Relaxed surfaces of TiV5C3 (C2/m)

Miller indices refer to the conventional cell with roughly a = 9.1 Å, b = 6.7 Å, c = 7.5 Å, beta = 115.0°. A slab's termination, or an adsorbate's site, needn't be the most stable one. Unless it was free, the lattice is the bulk crystal's, which may come from another functional.

A (021) slab (24 C, 8 Ti and 40 V atoms), relaxed in r2SCAN with the first 26 atoms held:
72
Lattice="7.6458 0 0 -1.6646 8.9345 0 0 0 26.3613" pbc="T T F"
V 6.261 6.923 11.033
C 2.74 4.72 11.334
V 6.817 2.405 11.601
V 4.19 1.431 11.741
C 3.077 8.393 11.83
V 3.628 6.422 11.92
V 1.002 5.448 12.059
C 5.079 3.132 12.327
V 1.557 0.929 12.628
Ti 4.884 8.752 12.742
C 5.432 6.753 12.827
V 5.984 4.838 12.922
V 3.322 3.817 13.038
C -0.224 1.557 13.324
V 2.212 8.232 13.61
V -0.45 7.211 13.726
C 0.102 5.296 13.821
Ti 0.649 3.297 13.906
V 5.641 2.186 14.02
C 0.455 8.917 14.32
V 4.532 6.601 14.588
V 1.906 5.627 14.728
C 2.457 3.656 14.817
V 3.008 1.684 14.906
V 0.382 0.71 15.046
C 2.794 7.329 15.314
V 5.106 8.807 7.783
Ti 3.613 3.908 7.897
C 3.152 5.893 7.902
V 2.516 7.702 8.04
V 0.66 1.781 8.089
C 5.031 0.586 8.196
C 2.351 2.524 8.329
C 5.426 4.148 8.711
V -0.057 7.521 8.738
V 4.839 6.099 8.893
V 3.223 0.984 9.035
V 5.804 2.193 9.091
C 5.71 7.854 9.346
V 2.221 5.702 9.661
C 0.018 2.557 9.777
Ti -0.531 4.539 9.78
V 0.53 0.604 10.121
V 3.884 8.488 10.057
C 0.396 6.297 10.25
V 1.897 3.024 10.316
V 4.545 4.167 10.662
C 2.39 1.133 10.842
Ti 1.232 8.025 11.005
Ti 4.306 4.035 15.65
V -0.703 5.215 15.654
C 4.798 2.012 15.78
V 1.001 7.942 16.003
V 5.346 0.097 16.058
C 5.153 5.789 16.393
V 6.624 2.513 16.564
V 1.641 3.604 16.61
C 7.142 0.572 16.895
V 3.326 6.348 16.97
Ti 6.069 7.545 16.963
C -0.185 4.243 17.322
V 1.373 0.965 17.559
V 3.992 2.09 17.593
V 0.737 6.029 17.817
V 5.561 4.551 17.909
C 0.198 7.983 17.972
V 6.246 1.351 18.486
C 2.173 2.548 18.464
Ti 2.132 8.329 18.524
V 2.98 4.393 18.629
C 2.433 6.286 18.744
V 0.388 3.227 18.85

A (31-3) slab (30 C, 10 Ti and 50 V atoms), relaxed in r2SCAN with the first 33 atoms held:
90
Lattice="8.9851 0 0 -3.0064 10.5613 0 0 0 25.4075" pbc="T T F"
V 1.468 4.702 10.817
V 4.478 4.704 10.821
Ti 7.506 4.697 10.803
V 2.972 10.386 11.01
V 5.972 10.365 10.955
V -0.027 10.403 11.066
C 6.01 8.492 11.607
C -0.065 8.521 11.694
C 2.972 8.507 11.65
V 5.972 6.611 12.235
V -0.027 6.648 12.345
V 2.972 6.628 12.291
V 4.472 1.748 12.479
V 7.483 1.75 12.483
Ti 1.445 1.755 12.498
C -1.52 5.353 12.725
C 1.474 5.354 12.73
C 4.47 5.351 12.721
V -1.538 8.956 12.967
V 1.472 8.957 12.972
Ti 4.5 8.951 12.953
V 5.972 4.057 13.105
V -0.027 4.095 13.216
V 2.972 4.078 13.16
C -0.065 2.213 13.844
C 2.972 2.199 13.8
C 6.01 2.184 13.757
V 2.972 0.32 14.441
V 5.972 0.303 14.385
V -0.027 0.34 14.495
Ti -1.561 6.008 14.648
V 1.466 6.002 14.629
V 4.476 6.003 14.634
C 5.868 0.032 7.743
C 8.912 0.002 7.761
Ti 4.407 3.535 8.245
V 3.002 8.768 8.224
V 1.532 3.725 8.346
C 4.497 7.422 8.319
C -1.484 7.479 8.325
C 1.47 7.496 8.256
V 5.976 8.77 8.278
V 7.532 3.613 8.363
V -0.029 8.848 8.355
Ti 1.553 0.829 8.49
V 7.411 0.86 8.512
V 4.424 0.674 8.694
V 0.009 6.204 8.838
V 2.957 6.213 8.914
V 6.009 6.225 8.96
C 5.968 4.234 9.372
C 0.043 4.263 9.429
C 2.974 4.274 9.494
V -0.012 2.416 10.281
V 5.963 2.43 10.321
V 2.981 2.437 10.353
V -1.498 7.926 10.387
V 4.472 7.894 10.382
Ti 1.455 7.959 10.361
C 1.482 1.074 10.527
C 7.471 1.072 10.541
C 4.482 1.088 10.617
C 1.463 9.62 14.841
C -1.528 9.628 14.867
C 4.456 9.63 14.912
V 7.439 2.739 15.069
V 1.481 2.81 15.057
Ti 4.49 2.754 15.09
V 2.959 8.275 15.122
V -0.023 8.284 15.16
V 5.955 8.295 15.175
C 2.977 6.43 15.968
C 5.898 6.43 16.018
C -0.026 6.46 16.076
V -0.066 4.466 16.526
V 2.966 4.483 16.538
V 5.973 4.477 16.617
V -1.492 9.868 16.838
V 1.463 10.007 16.779
Ti 4.443 10.083 16.88
V -0.008 1.831 17.035
V 5.965 1.839 17.127
C 1.434 3.241 17.119
C 7.463 3.161 17.116
V 4.433 7.039 17.091
V -1.609 7.108 17.082
V 2.943 1.929 17.198
C 4.48 3.222 17.199
Ti 1.524 7.124 17.211
C 2.981 0.1 17.713

A (11-4) slab (36 C, 12 Ti and 60 V atoms), relaxed in r2SCAN:
108
Lattice="5.6349 0 0 -1.3941 20.7617 0 0 0 24.5425" pbc="T T F"
Ti 2.666 14.902 7.613
V 4.377 1.499 7.749
C 3.406 6.868 7.789
V 2.122 8.378 7.78
C 0.976 13.735 7.768
C -1.318 20.711 7.76
V 1.78 1.004 7.876
V -0.452 7.838 7.883
C 2.33 10.313 7.923
C 4.529 3.42 7.988
Ti 1.72 5.679 8.048
V -0.313 15.211 8.03
C -0.162 17.185 8.025
V -0.673 12.706 8.302
V 2.62 19.734 8.329
V 2.111 12.252 8.441
V 4.448 5.36 8.55
V -0.269 19.157 8.461
V 0.348 3.286 9.282
Ti 0.776 10.088 9.339
V 1.26 17.151 9.34
V 3.183 3.101 9.445
V 3.593 10.217 9.374
V 4.026 17.078 9.394
C 2.568 15.66 9.544
C 0.49 5.243 9.625
C 1.642 1.841 9.679
C 4.867 8.718 9.657
C 3.669 12.183 9.707
C 1.34 19.11 9.698
Ti 0.067 0.497 9.906
V 3.293 7.481 9.854
V 1.043 14.327 9.851
V 2.899 0.346 10.094
V 0.524 7.242 10.053
V 3.847 14.191 10.055
V 2.025 5.192 10.907
V -0.353 12.108 10.921
V 2.91 19.031 10.987
Ti 4.836 4.92 11.217
V 2.422 11.879 11.211
V 0.098 18.809 11.237
C 3.173 3.64 11.395
C 2.031 7.136 11.415
C 0.844 10.574 11.361
C -0.295 14.071 11.383
C 4.185 17.545 11.355
C 4.381 0.222 11.456
V 1.597 2.41 11.598
V 4.948 9.262 11.608
Ti 2.637 16.183 11.58
V -0.169 16.046 11.7
V 4.445 2.178 11.841
V 2.132 9.11 11.785
V 1.202 13.928 12.702
V 0.181 0.06 12.843
V 3.514 6.996 12.757
V 0.699 6.844 12.935
V 4.049 13.696 12.945
Ti 1.615 20.685 12.962
C 3.616 8.97 13.128
C 2.473 12.466 13.148
C 1.265 15.885 13.086
C 0.306 2.036 13.16
C 4.803 5.533 13.181
C 0.067 19.323 13.188
V 3.224 4.228 13.331
Ti 0.811 11.186 13.326
V 4.155 18.059 13.305
V 0.364 3.998 13.622
V 3.622 10.914 13.636
V 1.342 17.837 13.555
V 2.747 15.761 14.449
V 1.799 1.915 14.488
V -0.512 8.864 14.489
Ti -0.055 15.61 14.636
V 4.604 1.779 14.692
V 2.354 8.625 14.688
C 1.978 3.923 14.835
C 2.912 17.758 14.845
C 0.779 7.388 14.885
C -0.478 10.864 14.917
C 4.004 14.266 14.863
C 3.078 0.446 14.998
V 2.464 13.005 15.097
V 0.227 19.79 15.149
V 2.054 5.889 15.168
Ti 4.871 6.019 15.203
V 2.993 19.717 15.203
V -0.336 12.82 15.26
V 1.199 10.746 15.993
V 3.535 3.855 16.102
V -1.113 17.711 16.082
V 0.684 3.401 16.241
V 1.632 17.134 16.214
V 0.325 0.895 16.513
Ti 3.926 10.427 16.494
C -1.221 19.683 16.517
C 3.317 5.793 16.62
C 1.118 12.686 16.555
V 0.464 8.269 16.659
V 3.867 15.102 16.666
C 4.67 2.371 16.774
V 3.525 7.729 16.762
C 2.241 9.239 16.754
V 1.27 14.608 16.794
C -0.065 16.157 16.783
Ti 2.98 1.204 16.93

A (20-1) slab (18 C, 6 Ti and 30 V atoms), relaxed in r2SCAN with the first 20 atoms held:
54
Lattice="6.6644 0 0 -3.3322 6.8815 0 0 0 27.7861" pbc="T T F"
V 0 4.576 11.538
C 3.332 1.299 11.799
Ti 3.332 4.873 12.106
C 0 0 12.545
V 1.985 0 12.545
V 4.679 0 12.545
Ti 0 2.008 12.984
C 0 5.582 13.291
V 3.332 2.305 13.552
V -1.349 4.304 14.081
V 1.349 4.304 14.081
C 3.332 4.265 14.089
V 3.332 6.269 14.5
C 0 2.978 14.769
V 0 6.569 15.038
V 1.349 1.653 15.458
C 3.332 1.692 15.45
V 5.315 1.653 15.458
V 3.332 3.652 15.987
C 0 0.375 16.248
C 0 2.111 7.6
Ti 0 5.728 7.724
C 3.332 0.838 7.937
V 1.345 0.946 8.378
V 5.319 0.946 8.378
Ti 3.332 2.853 8.479
C 3.332 6.457 8.789
V 0 3.231 9.121
C 0 5.201 9.646
V -1.996 5.298 9.695
V 1.996 5.298 9.695
V 3.332 0.311 10.071
C 3.332 3.893 10.24
V 0 0.616 10.64
V 1.993 2.552 10.927
V 4.671 2.552 10.927
C 0 2.622 11.022
Ti 0 3.934 16.582
V -1.991 5.962 17.015
C 0 5.98 16.985
V 1.991 5.962 17.015
Ti 3.332 1.125 17.431
C 3.332 4.617 17.732
V 0 1.347 18.007
V 2.011 3.321 18.58
V 4.653 3.321 18.58
C 0 3.376 18.567
V 0 5.449 18.911
C 3.332 2.079 19.408
V 3.332 5.726 19.35
V 1.935 0.675 19.602
V 4.73 0.675 19.602
C 0 0.699 20.16
V 0 2.61 20.279

A (110) slab (12 C, 4 Ti and 20 V atoms), relaxed in r2SCAN with the first 14 atoms held:
36
Lattice="5.6349 0 0 -2.5352 6.9893 0 0 0 24.38" pbc="T T F"
V 1.554 3.169 10.115
V -0.148 5.25 10.835
V 2.637 5.603 11.171
C -0.046 3.274 11.302
C -1.367 6.78 11.34
V 2.767 1.004 11.522
V -0.05 1.303 11.849
Ti 3.924 3.414 12.531
V 1.114 3.667 12.863
C 3.941 1.429 13.065
C 2.673 4.924 13.065
V -1.403 6.181 13.268
Ti 1.423 6.434 13.6
V 2.296 1.556 14.281
Ti -0.276 1.699 7.084
C 4.261 3.339 7.641
V 2.622 2.344 7.802
C 3.018 6.973 7.955
V 0.483 4.037 8.224
Ti 3.282 5.004 8.491
V 4.059 0.107 9.231
V 1.071 0.552 9.467
C 2.759 1.623 9.604
C 1.468 5.139 9.558
V 4.477 2.766 9.725
V -0.514 1.829 14.632
C 1.06 3.076 14.818
C -0.254 6.561 14.844
V 2.632 4.295 14.983
V -0.232 4.593 15.155
V -1.932 6.609 15.937
V 3.455 0.308 16.231
C -1.686 4.676 16.444
V 1.329 2.151 16.571
V 3.9 2.724 16.635
C -0.404 1.175 16.709
